Relaxed structures from a DFT study of these cases:
- a 2-atom Al cluster on monolayer MoS2
- a single Al adatom on monolayer MoS2
- a 3-atom Al cluster on monolayer MoS2
- a 4-atom Al cluster on monolayer MoS2
- a 5-atom Al cluster on monolayer MoS2
- a 6-atom Al cluster on monolayer MoS2

They can include metastable forms and reference structures, such as a clean host or a free molecule. Learned potentials proposed many of the starting structures, and made any amorphous part.

A slab (AlMo16S32, net moment 1 μB), relaxed in r2SCAN+rVV10:
49
Lattice="12.6896 0 0 6.3448 10.9895 0 0 0 21.6" pbc="T T F"
S 1.596 0.913 1.993
S 4.766 0.918 1.988
S 7.932 0.922 1.99
S 11.108 0.934 2.001
S 3.179 3.666 1.988
S 6.345 3.667 1.992
S 9.489 3.674 1.963
S 12.689 3.65 2.034
S 4.753 6.406 1.997
S 7.934 6.409 2
S 11.11 6.397 2.023
S 14.267 6.399 2.019
S 6.345 9.159 1.992
S 9.53 9.15 1.993
S 12.691 9.151 1.999
S 15.856 9.158 1.994
Mo 6.348 0.006 3.546
Mo 9.514 0.004 3.543
Mo 4.763 2.75 3.548
Mo 6.341 5.494 3.55
Mo 7.93 8.248 3.549
Mo 17.446 8.241 3.547
Mo 6.365 10.985 3.548
Mo 9.529 10.986 3.544
Mo 1.639 2.73 3.553
Mo 7.929 2.756 3.552
Mo 11.017 2.79 3.552
Mo 3.178 5.48 3.561
Mo 9.505 5.463 3.56
Mo 12.692 5.489 3.585
Mo 11.105 8.249 3.556
Mo 14.273 8.249 3.558
S 1.604 0.898 5.103
S 4.766 0.917 5.103
S 7.932 0.917 5.102
S 11.099 0.925 5.088
S 3.196 3.656 5.125
S 6.342 3.664 5.106
S 4.767 6.413 5.107
S 7.921 6.414 5.103
S 11.075 6.418 5.132
S 14.299 6.417 5.136
S 6.343 9.159 5.104
S 9.516 9.166 5.106
S 12.691 9.176 5.11
S 15.869 9.171 5.104
S 12.695 3.623 5.153
S 9.48 3.669 5.157
Al 12.64 5.365 6.879

A slab (AlMo16S32, net moment 1 μB), relaxed in r2SCAN+rVV10:
49
Lattice="12.6896 0 0 6.3448 10.9895 0 0 0 21.6" pbc="T T F"
S 1.583 0.91 1.998
S 4.763 0.91 1.999
S 7.935 0.914 2.024
S 11.1 0.914 2.025
S 3.172 3.663 2
S 6.351 3.663 1.997
S 9.517 3.667 1.995
S 12.684 3.663 1.997
S 4.761 6.416 1.997
S 7.931 6.411 1.993
S 11.103 6.411 1.994
S 14.273 6.417 1.998
S 6.348 9.155 1.995
S 9.517 9.158 1.994
S 12.687 9.156 1.997
S 15.862 9.162 2.024
Mo 4.763 2.748 3.55
Mo 3.174 5.498 3.549
Mo 6.343 5.494 3.549
Mo 9.517 5.499 3.55
Mo 12.69 5.494 3.549
Mo 9.517 10.988 3.55
Mo 14.272 2.746 3.55
Mo 7.94 2.771 3.558
Mo 11.092 2.774 3.558
Mo 4.782 8.239 3.558
Mo 7.935 8.24 3.55
Mo 11.098 8.24 3.551
Mo 14.253 8.242 3.559
Mo 6.36 10.966 3.558
Mo 12.678 10.968 3.559
Mo 15.86 10.987 3.577
S 1.596 0.915 5.105
S 4.75 0.915 5.104
S 7.902 0.935 5.122
S 11.134 0.934 5.122
S 3.173 3.663 5.098
S 6.341 3.672 5.105
S 9.516 3.688 5.118
S 12.694 3.672 5.105
S 4.764 6.403 5.105
S 7.931 6.411 5.103
S 11.102 6.411 5.103
S 14.271 6.403 5.105
S 6.365 9.144 5.118
S 12.668 9.145 5.119
S 15.863 9.122 5.122
S 9.517 9.156 5.104
Al 9.527 0.006 6.872

A slab (AlMo16S32, net moment 0.9 μB), relaxed in PBEsol:
49
Lattice="12.5632 0 0 6.2816 10.8801 0 0 0 21.3849" pbc="T T F"
S 10.992 6.347 1.949
S 9.422 9.066 1.949
S 1.567 0.899 1.953
S 4.714 0.899 1.952
S 7.864 0.901 1.98
S 10.982 0.9 1.981
S 3.141 3.627 1.959
S 6.29 3.628 1.954
S 9.421 3.622 1.951
S 12.555 3.628 1.953
S 7.853 6.347 1.95
S 4.716 6.354 1.954
S 14.129 6.353 1.952
S 6.277 9.068 1.95
S 12.568 9.07 1.954
S 15.705 9.08 1.98
Mo 4.719 2.715 3.513
Mo 7.861 2.732 3.522
Mo 10.984 2.735 3.521
Mo 14.125 2.716 3.512
Mo 6.285 5.442 3.512
Mo 9.423 5.44 3.512
Mo 12.559 5.442 3.51
Mo 15.703 5.449 3.513
Mo 4.727 8.162 3.523
Mo 7.852 8.161 3.512
Mo 10.991 8.159 3.511
Mo 14.121 8.159 3.521
Mo 6.289 10.864 3.521
Mo 9.422 10.876 3.511
Mo 12.556 10.87 3.521
Mo 9.422 0 3.558
S 1.582 0.903 5.075
S 4.698 0.904 5.077
S 7.824 0.924 5.112
S 11.022 0.924 5.113
S 3.14 3.627 5.065
S 6.278 3.639 5.077
S 9.422 3.642 5.092
S 12.566 3.639 5.075
S 4.72 6.338 5.076
S 7.854 6.348 5.072
S 10.992 6.348 5.072
S 14.125 6.337 5.077
S 15.705 9.033 5.112
S 6.295 9.059 5.093
S 9.423 9.066 5.072
S 12.549 9.059 5.088
Al 9.437 0.007 6.851

A slab (AlMo16S32), relaxed in rev-vdW-DF2:
49
Lattice="12.6803 0 0 6.3402 10.9815 0 0 0 21.5842" pbc="T T F"
S 1.578 0.904 1.982
S 4.754 0.913 1.974
S 7.936 0.915 1.996
S 11.088 0.908 2.001
S 3.17 3.66 1.983
S 6.346 3.661 1.985
S 9.505 3.658 1.973
S 12.673 3.663 1.976
S 4.759 6.414 1.987
S 7.926 6.408 1.981
S 11.094 6.404 1.973
S 14.261 6.407 1.971
S 6.34 9.143 1.957
S 9.507 9.152 1.975
S 12.688 9.157 1.988
S 15.858 9.163 2
Mo 4.757 2.738 3.55
Mo 14.257 2.746 3.545
Mo 11.083 2.767 3.547
Mo 9.513 5.489 3.547
Mo 12.679 5.494 3.543
Mo 15.841 5.497 3.548
Mo 7.919 8.241 3.549
Mo 11.089 8.232 3.543
Mo 14.268 8.22 3.548
Mo 6.342 10.934 3.549
Mo 9.512 10.978 3.545
Mo 6.333 0.013 3.553
Mo 9.507 0.003 3.581
Mo 7.936 2.751 3.561
Mo 6.345 5.493 3.551
Mo 4.785 8.253 3.559
S 1.586 0.905 5.108
S 4.741 0.916 5.127
S 7.907 0.933 5.149
S 11.12 0.927 5.149
S 3.167 3.66 5.111
S 6.336 3.669 5.122
S 9.51 3.674 5.137
S 12.679 3.671 5.114
S 4.761 6.404 5.117
S 7.929 6.408 5.117
S 11.096 6.407 5.115
S 14.257 6.395 5.125
S 12.672 9.146 5.111
S 15.858 9.126 5.146
S 9.511 9.151 5.115
S 6.352 9.14 5.155
Al 9.647 0.01 6.975

A slab (Al2Mo16S32, net moment 2 μB), relaxed in r2SCAN+rVV10:
50
Lattice="12.6896 0 0 6.3448 10.9895 0 0 0 21.6" pbc="T T F"
S 1.577 0.924 2
S 4.761 0.917 1.998
S 7.937 0.912 2.003
S 11.102 0.922 2.007
S 6.347 3.644 1.98
S 3.167 3.672 2.005
S 9.522 3.655 1.995
S 12.685 3.667 2.007
S 4.746 6.414 2.002
S 7.94 6.408 1.995
S 11.112 6.411 1.997
S 14.275 6.41 2.008
S 6.332 9.173 1.984
S 9.529 9.165 1.981
S 12.696 9.157 2.003
S 15.863 9.16 2.002
Mo 3.167 0.001 3.546
Mo 6.343 5.469 3.522
Mo 4.767 8.255 3.549
Mo 7.92 8.265 3.517
Mo 6.345 0 3.555
Mo 9.519 -0.001 3.561
Mo 12.684 0.003 3.558
Mo 4.758 2.748 3.553
Mo 7.931 2.747 3.555
Mo 11.098 2.752 3.564
Mo 14.272 2.751 3.56
Mo 9.537 5.48 3.551
Mo 12.687 5.497 3.563
Mo 15.847 5.496 3.568
Mo 11.103 8.237 3.551
Mo 14.277 8.24 3.562
S 1.589 0.92 5.111
S 4.753 0.913 5.105
S 7.929 0.916 5.113
S 11.102 0.921 5.12
S 3.172 3.656 5.114
S 6.347 3.662 5.104
S 9.511 3.664 5.122
S 12.687 3.665 5.119
S 4.787 6.395 5.116
S 7.926 6.412 5.127
S 11.1 6.414 5.117
S 14.267 6.412 5.123
S 6.369 9.147 5.14
S 9.505 9.154 5.095
S 12.684 9.16 5.112
S 15.871 9.155 5.118
Al 5.305 7.809 7.105
Al 7.909 6.922 7.452

A slab (Al2Mo16S32), relaxed in r2SCAN+rVV10:
50
Lattice="12.6896 0 0 6.3448 10.9895 0 0 0 21.6" pbc="T T F"
S 1.586 0.916 1.99
S 4.753 0.919 1.997
S 7.937 0.919 2
S 11.101 0.919 1.988
S 3.169 3.668 1.995
S 6.344 3.668 1.997
S 9.521 3.667 1.997
S 12.689 3.66 1.987
S 4.758 6.404 1.986
S 7.93 6.405 1.994
S 11.098 6.409 1.992
S 14.283 6.409 1.993
S 6.346 9.152 2.029
S 9.514 9.156 1.994
S 12.689 9.16 1.977
S 15.868 9.157 1.995
Mo 12.681 0.028 3.543
Mo 14.272 2.748 3.549
Mo 12.69 5.489 3.543
Mo 11.113 8.247 3.54
Mo 14.265 8.249 3.537
Mo 12.689 10.987 3.546
Mo 3.167 0.003 3.556
Mo 9.529 0.007 3.558
Mo 11.107 2.747 3.551
Mo 4.751 2.753 3.552
Mo 7.938 2.754 3.553
Mo 3.175 5.492 3.558
Mo 6.338 5.516 3.55
Mo 9.521 5.491 3.558
Mo 4.757 8.204 3.556
Mo 7.938 8.211 3.556
S 1.58 0.923 5.111
S 4.761 0.922 5.107
S 7.929 0.921 5.106
S 11.107 0.924 5.119
S 3.165 3.657 5.112
S 6.343 3.667 5.1
S 9.525 3.657 5.113
S 12.691 3.666 5.107
S 11.117 6.414 5.102
S 14.264 6.414 5.098
S 9.531 9.153 5.1
S 12.69 9.163 5.113
S 15.851 9.15 5.097
S 4.769 6.401 5.164
S 7.921 6.398 5.161
S 6.344 9.162 5.231
Al 7.718 8.08 6.975
Al 4.979 8.152 6.996

A slab (Al2Mo16S32), relaxed in r2SCAN+rVV10:
50
Lattice="12.6896 0 0 6.3448 10.9895 0 0 0 21.6" pbc="T T F"
S 1.582 0.919 1.987
S 4.757 0.914 1.994
S 7.925 0.92 1.996
S 11.111 0.919 2
S 3.171 3.659 1.988
S 6.341 3.669 1.996
S 9.516 3.667 1.996
S 12.694 3.668 1.997
S 4.767 6.409 1.994
S 7.928 6.404 1.982
S 11.103 6.405 1.999
S 14.27 6.408 1.992
S 6.35 9.159 1.995
S 9.519 9.153 2.029
S 12.688 9.157 1.994
S 15.861 9.159 1.978
Mo 3.157 0.027 3.544
Mo 4.754 2.749 3.549
Mo 3.172 5.489 3.543
Mo 9.503 5.515 3.549
Mo 14.284 8.245 3.542
Mo 17.438 8.249 3.538
Mo 15.859 10.988 3.545
Mo 0.013 0.008 3.558
Mo 6.344 0.002 3.556
Mo 1.59 2.745 3.552
Mo 7.924 2.752 3.552
Mo 11.109 2.756 3.552
Mo 6.35 5.494 3.559
Mo 12.698 5.491 3.56
Mo 7.93 8.202 3.556
Mo 11.114 8.216 3.555
S 1.588 0.923 5.123
S 4.751 0.921 5.108
S 7.936 0.922 5.108
S 11.1 0.921 5.105
S 3.174 3.665 5.107
S 6.338 3.657 5.113
S 9.514 3.667 5.099
S 12.698 3.656 5.112
S 4.748 6.414 5.098
S 14.29 6.413 5.105
S 6.333 9.149 5.096
S 12.706 9.155 5.101
S 15.863 9.164 5.112
S 7.943 6.406 5.165
S 11.093 6.397 5.156
S 9.514 9.157 5.227
Al 10.896 8.035 6.966
Al 8.177 8.182 7.029

A slab (Al2Mo16S32), relaxed in PBEsol:
50
Lattice="12.5632 0 0 6.2816 10.8801 0 0 0 21.3849" pbc="T T F"
S 10.993 0.906 1.95
S 12.563 3.622 1.946
S 4.713 6.342 1.949
S 12.562 9.068 1.937
S 1.568 0.905 1.952
S 4.705 0.91 1.959
S 7.859 0.909 1.961
S 3.136 3.632 1.957
S 6.281 3.635 1.958
S 9.428 3.631 1.958
S 7.848 6.342 1.956
S 10.985 6.345 1.954
S 14.143 6.345 1.956
S 6.282 9.057 1.996
S 9.418 9.065 1.957
S 15.71 9.066 1.958
Mo 3.134 0.004 3.522
Mo 9.434 0.006 3.523
Mo 12.558 0.026 3.513
Mo 4.704 2.727 3.516
Mo 7.859 2.728 3.517
Mo 10.999 2.718 3.514
Mo 14.128 2.72 3.513
Mo 3.146 5.439 3.522
Mo 9.423 5.438 3.522
Mo 12.562 5.433 3.506
Mo 6.276 5.463 3.518
Mo 4.705 8.123 3.526
Mo 7.861 8.128 3.527
Mo 11.003 8.165 3.504
Mo 14.122 8.167 3.502
Mo 12.562 10.876 3.509
S 1.566 0.914 5.081
S 4.716 0.913 5.073
S 7.848 0.912 5.072
S 10.996 0.914 5.088
S 3.132 3.62 5.079
S 6.28 3.629 5.068
S 9.432 3.62 5.078
S 12.564 3.629 5.075
S 4.725 6.332 5.134
S 7.84 6.328 5.129
S 11.005 6.349 5.067
S 14.122 6.349 5.065
S 9.442 9.065 5.071
S 12.563 9.072 5.081
S 15.686 9.062 5.068
S 6.28 9.086 5.172
Al 7.646 8.025 6.93
Al 4.925 8.085 6.951

A slab (Al2Mo16S32), relaxed in rev-vdW-DF2:
50
Lattice="12.6803 0 0 6.3402 10.9815 0 0 0 21.5842" pbc="T T F"
S 1.583 0.914 1.976
S 4.748 0.919 1.981
S 7.932 0.918 1.983
S 11.096 0.917 1.973
S 3.165 3.665 1.98
S 6.34 3.671 1.983
S 9.517 3.664 1.98
S 12.68 3.657 1.971
S 4.762 6.4 1.972
S 7.917 6.4 1.979
S 11.09 6.406 1.976
S 14.273 6.406 1.978
S 6.341 9.145 2.02
S 9.506 9.149 1.982
S 12.679 9.152 1.96
S 15.857 9.15 1.982
Mo 12.674 0.028 3.545
Mo 11.101 2.744 3.548
Mo 14.259 2.746 3.547
Mo 4.748 2.752 3.548
Mo 7.932 2.754 3.548
Mo 12.68 5.485 3.541
Mo 11.106 8.241 3.537
Mo 14.254 8.243 3.535
Mo 12.678 10.979 3.541
Mo 3.163 0.006 3.554
Mo 9.523 0.009 3.554
Mo 3.175 5.489 3.552
Mo 6.334 5.511 3.557
Mo 9.512 5.488 3.551
Mo 4.752 8.196 3.56
Mo 7.932 8.202 3.56
S 1.579 0.922 5.125
S 4.76 0.922 5.115
S 7.921 0.922 5.114
S 11.099 0.923 5.132
S 3.163 3.656 5.121
S 6.339 3.658 5.113
S 9.518 3.656 5.12
S 12.681 3.663 5.118
S 11.106 6.408 5.11
S 14.257 6.408 5.107
S 15.832 9.15 5.103
S 9.53 9.151 5.106
S 12.681 9.158 5.124
S 4.764 6.389 5.177
S 7.918 6.385 5.17
S 6.34 9.157 5.223
Al 7.734 8.088 7.032
Al 4.955 8.155 7.055

A slab (Al3Mo16S32, net moment 1 μB), relaxed in r2SCAN+rVV10:
51
Lattice="12.6896 0 0 6.3448 10.9895 0 0 0 21.6" pbc="T T F"
S 1.585 0.931 1.988
S 4.779 0.929 1.985
S 7.933 0.914 2.006
S 11.087 0.924 1.988
S 3.18 3.672 2
S 6.347 3.66 2.006
S 9.521 3.662 2.008
S 12.685 3.676 2.001
S 4.757 6.404 2.004
S 7.931 6.371 1.97
S 11.106 6.41 2.007
S 14.276 6.412 2.014
S 6.341 9.161 1.996
S 9.518 9.165 2.001
S 12.692 9.156 2.004
S 15.855 9.156 1.999
Mo 3.187 0.039 3.535
Mo 12.678 0.026 3.536
Mo 14.275 2.766 3.547
Mo 7.926 8.177 3.518
Mo 6.344 -0.001 3.559
Mo 4.76 2.745 3.558
Mo 7.932 2.745 3.56
Mo 11.105 2.742 3.558
Mo 3.174 5.493 3.566
Mo 6.353 5.492 3.559
Mo 9.51 5.496 3.561
Mo 12.685 5.496 3.568
Mo 11.111 8.236 3.557
Mo 14.275 8.245 3.567
Mo 17.432 8.237 3.552
Mo 15.864 10.985 3.559
S 1.587 0.909 5.102
S 4.767 0.917 5.116
S 7.932 0.913 5.114
S 11.1 0.911 5.115
S 3.171 3.66 5.119
S 6.346 3.662 5.115
S 9.521 3.661 5.115
S 12.693 3.661 5.119
S 4.762 6.413 5.116
S 7.93 6.399 5.128
S 11.099 6.412 5.121
S 14.277 6.411 5.121
S 6.365 9.166 5.095
S 9.487 9.17 5.088
S 12.686 9.16 5.119
S 15.868 9.158 5.121
Al 9.108 9.367 7.438
Al 6.474 9.546 7.445
Al 1.631 0.788 7.539

A slab (Al3Mo16S32, net moment 1 μB), relaxed in r2SCAN+rVV10:
51
Lattice="12.6896 0 0 6.3448 10.9895 0 0 0 21.6" pbc="T T F"
S 1.585 0.914 2.005
S 4.756 0.914 2.005
S 7.925 0.922 2.001
S 11.106 0.924 1.998
S 3.172 3.631 1.978
S 6.347 3.655 2.002
S 9.517 3.663 2.01
S 12.688 3.664 2.005
S 4.769 6.41 1.992
S 7.939 6.409 1.997
S 11.103 6.408 2.005
S 14.279 6.413 2.005
S 6.36 9.166 1.99
S 9.516 9.157 2.005
S 12.664 9.173 1.979
S 15.866 9.17 1.991
Mo 9.518 0.018 3.55
Mo 3.191 5.443 3.527
Mo 6.362 5.489 3.55
Mo 4.772 8.253 3.539
Mo 14.246 8.284 3.529
Mo 12.686 0 3.557
Mo 1.588 2.747 3.56
Mo 4.752 2.746 3.559
Mo 7.929 2.746 3.564
Mo 11.105 2.747 3.564
Mo 9.517 5.497 3.564
Mo 12.68 5.488 3.56
Mo 7.929 8.238 3.558
Mo 11.104 8.244 3.56
Mo 9.515 10.988 3.561
Mo 12.686 10.985 3.559
S 1.583 0.915 5.115
S 4.758 0.915 5.116
S 7.931 0.914 5.119
S 11.101 0.914 5.12
S 3.17 3.651 5.123
S 6.343 3.665 5.118
S 9.517 3.663 5.12
S 12.691 3.662 5.12
S 4.749 6.418 5.103
S 7.927 6.41 5.121
S 11.104 6.412 5.119
S 14.307 6.426 5.085
S 15.862 9.147 5.103
S 6.347 9.159 5.112
S 9.515 9.155 5.115
S 12.679 9.162 5.122
Al 14.764 6.642 7.427
Al 4.723 6.697 7.491
Al 15.974 8.99 7.512

A slab (Al3Mo16S32, net moment 1 μB), relaxed in r2SCAN+rVV10:
51
Lattice="12.6896 0 0 6.3448 10.9895 0 0 0 21.6" pbc="T T F"
S 1.594 0.933 1.963
S 4.774 0.923 1.988
S 7.932 0.911 2.009
S 11.085 0.924 1.992
S 3.178 3.67 1.992
S 6.351 3.661 2.003
S 9.519 3.665 2.004
S 12.684 3.672 1.995
S 4.759 6.404 1.997
S 7.934 6.393 1.985
S 11.102 6.416 2.007
S 14.275 6.413 2.005
S 6.34 9.148 1.991
S 9.518 9.16 2.009
S 12.685 9.152 2.011
S 15.849 9.153 1.986
Mo 0.024 0.013 3.51
Mo 3.169 0.04 3.533
Mo 1.59 2.755 3.543
Mo 7.922 8.207 3.536
Mo 17.421 8.245 3.541
Mo 4.76 2.747 3.554
Mo 7.936 2.747 3.561
Mo 11.106 2.758 3.555
Mo 3.173 5.492 3.556
Mo 6.352 5.494 3.558
Mo 9.515 5.497 3.562
Mo 12.689 5.497 3.561
Mo 11.107 8.232 3.57
Mo 14.278 8.243 3.564
Mo 12.687 10.987 3.562
Mo 15.861 10.962 3.558
S 1.578 0.901 5.119
S 4.756 0.922 5.109
S 7.934 0.908 5.114
S 11.125 0.896 5.103
S 3.172 3.66 5.113
S 6.344 3.662 5.115
S 9.52 3.665 5.118
S 12.697 3.664 5.113
S 4.756 6.414 5.106
S 7.929 6.404 5.122
S 11.105 6.404 5.124
S 14.279 6.407 5.116
S 9.486 9.175 5.109
S 12.693 9.158 5.122
S 15.871 9.153 5.131
S 6.345 9.192 5.169
Al 8.111 9.129 7.147
Al 18.394 10.528 7.107
Al 1.724 0.766 7.616

A slab (Al3Mo16S32, net moment 1 μB), relaxed in r2SCAN+rVV10:
51
Lattice="12.6896 0 0 6.3448 10.9895 0 0 0 21.6" pbc="T T F"
S 1.583 0.92 2.016
S 4.761 0.918 1.994
S 7.939 0.917 1.986
S 11.11 0.902 1.98
S 3.172 3.661 2.021
S 6.34 3.66 1.997
S 9.512 3.666 1.983
S 12.695 3.655 2.016
S 4.751 6.408 2.007
S 7.929 6.41 2.002
S 11.095 6.416 1.975
S 14.293 6.412 1.982
S 6.343 9.166 2.006
S 9.517 9.161 1.988
S 12.694 9.155 1.982
S 15.868 9.157 1.992
Mo 9.522 0.002 3.547
Mo 7.932 2.746 3.545
Mo 11.083 2.723 3.538
Mo 9.528 5.494 3.549
Mo 12.686 5.526 3.524
Mo 11.104 8.242 3.539
Mo 14.277 8.242 3.543
Mo 9.531 10.98 3.548
Mo 12.698 10.985 3.541
Mo 12.673 0.007 3.571
Mo 1.589 2.742 3.566
Mo 4.772 2.739 3.56
Mo 6.342 5.491 3.557
Mo 15.852 5.504 3.572
Mo 7.934 8.247 3.554
Mo 17.446 8.244 3.557
S 1.595 0.883 5.143
S 4.779 0.898 5.107
S 7.932 0.913 5.102
S 11.092 0.925 5.125
S 3.203 3.673 5.147
S 6.361 3.661 5.115
S 9.522 3.657 5.11
S 4.762 6.42 5.117
S 7.937 6.41 5.106
S 11.111 6.415 5.106
S 14.257 6.422 5.111
S 9.528 9.146 5.109
S 6.34 9.151 5.115
S 12.692 9.157 5.097
S 15.857 9.161 5.106
S 12.602 3.706 5.205
Al 14.23 2.733 6.743
Al 11.902 3.796 7.453
Al 13.188 2.132 9.064

A slab (Al3Mo16S32, net moment 1 μB), relaxed in PBEsol:
51
Lattice="12.5632 0 0 6.2816 10.8801 0 0 0 21.3849" pbc="T T F"
S 4.716 6.337 1.938
S 6.302 9.078 1.945
S 15.698 9.075 1.936
S 1.571 0.908 1.971
S 4.709 0.905 1.968
S 7.843 0.914 1.955
S 10.999 0.919 1.953
S 3.139 3.606 1.951
S 6.283 3.615 1.956
S 9.423 3.628 1.974
S 12.561 3.631 1.976
S 7.866 6.346 1.953
S 10.996 6.342 1.977
S 14.13 6.345 1.972
S 9.424 9.066 1.971
S 12.545 9.075 1.951
Mo 3.14 -0.001 3.528
Mo 9.426 0.013 3.498
Mo 12.555 0.001 3.519
Mo 1.571 2.721 3.531
Mo 4.708 2.721 3.524
Mo 7.85 2.718 3.526
Mo 10.993 2.716 3.532
Mo 3.158 5.414 3.502
Mo 6.296 5.438 3.499
Mo 9.419 5.442 3.533
Mo 12.556 5.435 3.539
Mo 4.716 8.164 3.478
Mo 7.849 8.151 3.519
Mo 10.994 8.16 3.531
Mo 14.121 8.189 3.502
Mo 12.563 10.877 3.523
S 1.564 0.902 5.084
S 4.714 0.908 5.085
S 7.861 0.899 5.08
S 10.982 0.892 5.087
S 3.143 3.624 5.088
S 6.28 3.638 5.08
S 9.418 3.624 5.089
S 12.561 3.619 5.095
S 7.833 6.346 5.089
S 10.986 6.349 5.095
S 4.707 6.375 5.072
S 14.17 6.367 5.065
S 15.725 9.049 5.071
S 6.264 9.056 5.078
S 9.415 9.063 5.084
S 12.563 9.071 5.087
Al 14.977 6.773 7.333
Al 5.029 6.767 7.432
Al 16.084 9.134 7.457

A slab (Al3Mo16S32, net moment 1 μB), relaxed in rev-vdW-DF2:
51
Lattice="12.6803 0 0 6.3402 10.9815 0 0 0 21.5842" pbc="T T F"
S 1.584 0.914 1.994
S 4.751 0.913 1.991
S 7.919 0.922 1.982
S 11.101 0.924 1.98
S 3.169 3.635 1.966
S 6.343 3.652 1.983
S 9.511 3.661 1.996
S 12.679 3.662 1.992
S 4.764 6.405 1.971
S 7.936 6.406 1.98
S 11.096 6.404 1.993
S 14.265 6.406 1.988
S 6.354 9.159 1.979
S 9.508 9.151 1.994
S 12.658 9.163 1.967
S 15.854 9.16 1.97
Mo 9.513 0.015 3.539
Mo 3.187 5.454 3.528
Mo 6.356 5.487 3.539
Mo 4.76 8.24 3.536
Mo 14.245 8.27 3.528
Mo 12.673 0.002 3.557
Mo 1.587 2.747 3.559
Mo 4.75 2.747 3.554
Mo 7.923 2.744 3.56
Mo 11.097 2.743 3.563
Mo 9.509 5.494 3.563
Mo 12.672 5.486 3.56
Mo 7.923 8.228 3.557
Mo 11.097 8.237 3.56
Mo 9.508 10.98 3.561
Mo 12.68 10.977 3.554
S 1.581 0.915 5.127
S 4.757 0.916 5.126
S 7.929 0.911 5.126
S 11.089 0.909 5.131
S 3.17 3.654 5.13
S 6.339 3.666 5.125
S 9.508 3.659 5.13
S 12.682 3.659 5.132
S 4.742 6.414 5.111
S 7.916 6.403 5.131
S 11.095 6.408 5.132
S 14.3 6.425 5.1
S 6.337 9.149 5.125
S 9.508 9.147 5.128
S 15.851 9.136 5.111
S 12.675 9.154 5.129
Al 4.806 6.681 7.55
Al 14.825 6.693 7.466
Al 16.022 9.065 7.564

A slab (Al3Mo16S32, net moment 1 μB), relaxed in PBEsol:
51
Lattice="12.5632 0 0 6.2816 10.8801 0 0 0 21.3849" pbc="T T F"
S 10.986 0.894 1.921
S 3.155 3.631 1.946
S 1.567 0.903 1.967
S 4.707 0.907 1.966
S 7.846 0.903 1.953
S 6.276 3.624 1.963
S 9.405 3.64 1.952
S 12.57 3.637 1.952
S 4.712 6.344 1.968
S 7.853 6.348 1.97
S 14.142 6.349 1.961
S 10.993 6.355 1.951
S 6.282 9.051 1.951
S 9.426 9.069 1.97
S 12.561 9.064 1.966
S 15.702 9.062 1.956
Mo 3.152 -0.001 3.527
Mo 6.281 -0.001 3.523
Mo 9.425 0 3.509
Mo 1.592 2.741 3.503
Mo 4.705 2.72 3.527
Mo 7.841 2.708 3.514
Mo 10.995 2.692 3.474
Mo 3.143 5.43 3.525
Mo 6.282 5.435 3.526
Mo 9.441 5.455 3.524
Mo 12.554 5.459 3.512
Mo 4.712 8.162 3.521
Mo 7.853 8.164 3.527
Mo 10.994 8.155 3.528
Mo 14.137 8.162 3.523
Mo 18.808 10.87 3.497
S 1.545 0.912 5.077
S 4.717 0.906 5.088
S 7.857 0.9 5.08
S 11.015 0.93 5.102
S 3.139 3.624 5.096
S 6.28 3.621 5.085
S 9.441 3.617 5.059
S 12.539 3.625 5.119
S 4.711 6.348 5.084
S 7.854 6.349 5.082
S 11 6.339 5.102
S 14.133 6.351 5.079
S 6.275 9.073 5.077
S 9.427 9.063 5.087
S 12.566 9.066 5.083
S 15.707 9.075 5.083
Al 13.569 2.259 7.042
Al 10.997 3.329 7.036
Al 11.39 0.738 7.58

A slab (Al3Mo16S32, net moment 1 μB), relaxed in rev-vdW-DF2:
51
Lattice="12.6803 0 0 6.3402 10.9815 0 0 0 21.5842" pbc="T T F"
S 11.084 0.899 1.946
S 1.583 0.913 1.993
S 4.752 0.915 1.991
S 7.918 0.912 1.981
S 3.184 3.666 1.971
S 6.337 3.66 1.99
S 9.495 3.673 1.978
S 12.688 3.67 1.973
S 4.758 6.4 1.991
S 7.929 6.404 1.996
S 11.093 6.418 1.97
S 14.274 6.407 1.981
S 6.341 9.135 1.975
S 15.849 9.148 1.979
S 9.513 9.158 1.994
S 12.677 9.153 1.989
Mo 7.916 2.736 3.549
Mo 11.098 2.715 3.508
Mo 1.608 2.769 3.536
Mo 12.665 5.514 3.536
Mo 15.85 10.979 3.544
Mo 18.982 10.969 3.531
Mo 3.181 0.001 3.563
Mo 6.339 0 3.559
Mo 4.75 2.746 3.559
Mo 3.173 5.481 3.559
Mo 6.342 5.486 3.562
Mo 9.534 5.506 3.558
Mo 4.756 8.235 3.551
Mo 7.927 8.24 3.559
Mo 11.095 8.233 3.559
Mo 14.268 8.238 3.55
S 1.557 0.927 5.115
S 4.76 0.917 5.133
S 7.929 0.911 5.125
S 11.112 0.939 5.136
S 9.536 3.646 5.109
S 3.17 3.661 5.137
S 6.339 3.655 5.129
S 4.755 6.409 5.128
S 7.933 6.408 5.125
S 11.105 6.402 5.143
S 14.26 6.41 5.116
S 9.513 9.148 5.13
S 12.685 9.148 5.125
S 6.333 9.152 5.119
S 15.852 9.152 5.123
S 12.652 3.653 5.16
Al 13.648 2.229 7.166
Al 11.112 3.542 7.155
Al 11.34 0.852 7.681
